Relaxed structures: InAs0.875Sb0.125/In0.125Al0.875As0.5Sb0.5 on InAs(001)

Each layer is strained to the substrate's lattice, and an alloy is one quasirandom cell.

Bulk In0.125Al0.875As0.5Sb0.5, strained in its (001) plane (14 Al, 8 As, 2 In and 8 Sb atoms), relaxed in r2SCAN+rVV10:
32
Lattice="8.6069 0 0 0 8.6069 0 0 0 11.6497" pbc="T T T"
Al 4.401 4.403 0.766
Al 8.472 4.287 0.88
Al 4.303 8.51 0.877
In 0.007 0.016 0.966
Sb 2.173 4.314 2.259
As 6.399 4.337 2.266
As 2.285 8.575 2.338
As 6.327 8.579 2.329
Al 6.328 2.155 3.573
Al 2.293 2.042 3.663
Al 6.424 6.46 3.662
Al 2.175 6.548 3.754
As 4.332 2.13 5.048
Sb 8.596 2.127 5.017
As 8.574 6.504 5.016
As 4.332 6.479 5.054
Al 4.3 4.303 6.31
Al 4.394 0.003 6.416
Al 0.02 4.431 6.401
Al 8.506 8.506 6.509
As 6.419 0.042 7.849
Sb 6.425 4.25 7.856
Sb 2.203 4.35 7.932
Sb 2.18 8.569 7.95
Al 6.426 2.029 9.319
Al 2.17 2.163 9.443
In 6.337 6.547 9.444
Al 2.302 6.453 9.568
Sb 8.558 2.203 10.896
Sb 4.341 2.117 10.981
Sb 0.055 6.397 10.977
As 4.261 6.49 11.077

A superlattice of the two layers (21 Al, 35 As, 27 In and 13 Sb atoms), relaxed in r2SCAN:
96
Lattice="8.6069 0 0 0 8.6069 0 0 0 36.0889" pbc="T T T"
In 4.215 4.313 0.651
In 0.091 4.395 0.663
In 4.324 8.579 0.741
In 8.576 8.524 0.8
As 2.159 4.325 2.291
Sb 6.451 4.323 2.29
As 2.165 8.581 2.287
As 6.434 8.574 2.341
In 2.158 2.145 3.813
In 6.445 2.073 3.912
In 2.169 6.458 3.869
In 6.436 6.521 3.976
As 0.022 2.138 5.379
As 4.278 2.139 5.422
As 0.024 6.462 5.438
As 4.276 6.462 5.477
In 0.012 0.025 6.947
In 0.003 4.273 6.936
In 4.289 0.011 6.997
In 4.3 4.287 6.984
As 2.128 0.026 8.498
As 6.477 0.025 8.5
As 2.13 4.275 8.506
As 6.477 4.275 8.506
In 2.065 6.468 9.98
In 6.548 6.457 10.006
In 2.143 2.135 10.075
In 6.463 2.147 10.098
As 0.018 2.135 11.637
As 4.285 2.114 11.624
As 0.021 6.479 11.635
Sb 4.289 6.48 11.628
In 0.082 4.303 13.141
In 0.018 0.011 13.227
In 4.205 4.204 13.199
In 4.29 0.086 13.319
As 2.128 0.027 14.849
As 6.481 0.034 14.797
As 2.138 4.282 14.805
Sb 6.456 4.283 14.797
In 2.162 6.441 16.349
In 2.152 2.174 16.41
In 6.446 6.555 16.388
In 6.452 2.066 16.458
As 8.604 6.387 17.9
As 4.307 6.491 17.942
As 4.3 2.126 18.007
As -0.001 2.229 17.957
Al 4.395 4.339 19.237
Al 8.502 4.321 19.279
Al 4.301 8.58 19.333
In 0.016 8.598 19.377
Sb 2.166 4.333 20.714
As 6.429 4.333 20.691
As 2.28 8.579 20.783
As 6.341 8.594 20.763
Al 6.353 2.163 22.024
Al 2.279 2.051 22.111
Al 6.425 6.462 22.098
Al 2.182 6.559 22.213
As 4.335 2.135 23.49
Sb 8.601 2.131 23.496
As 4.34 6.485 23.515
As 8.573 6.509 23.477
Al 4.301 4.305 24.775
Al 4.397 0.011 24.882
Al 0.021 4.439 24.875
Al 8.507 8.507 24.983
As 6.419 0.043 26.328
Sb 6.425 4.252 26.331
Sb 2.205 4.353 26.412
Sb 2.183 8.569 26.431
Al 6.427 2.031 27.802
Al 2.17 2.164 27.933
In 6.337 6.546 27.932
Al 2.301 6.452 28.061
Sb 8.553 2.202 29.392
Sb 4.345 2.115 29.473
Sb 0.051 6.395 29.482
As 4.262 6.488 29.575
Al 4.402 4.399 30.921
Al 8.465 4.281 31.04
Al 4.304 8.51 31.031
In 8.603 0.019 31.127
Sb 2.173 4.302 32.411
As 6.392 4.331 32.443
As 2.287 8.577 32.49
As 6.316 8.576 32.511
Al 2.302 2.036 33.833
Al 6.305 2.153 33.77
Al 2.17 6.543 33.901
Al 6.42 6.454 33.863
As 4.312 2.124 35.249
Sb 8.598 2.11 35.16
As 4.296 6.469 35.214
As 8.6 6.504 35.167
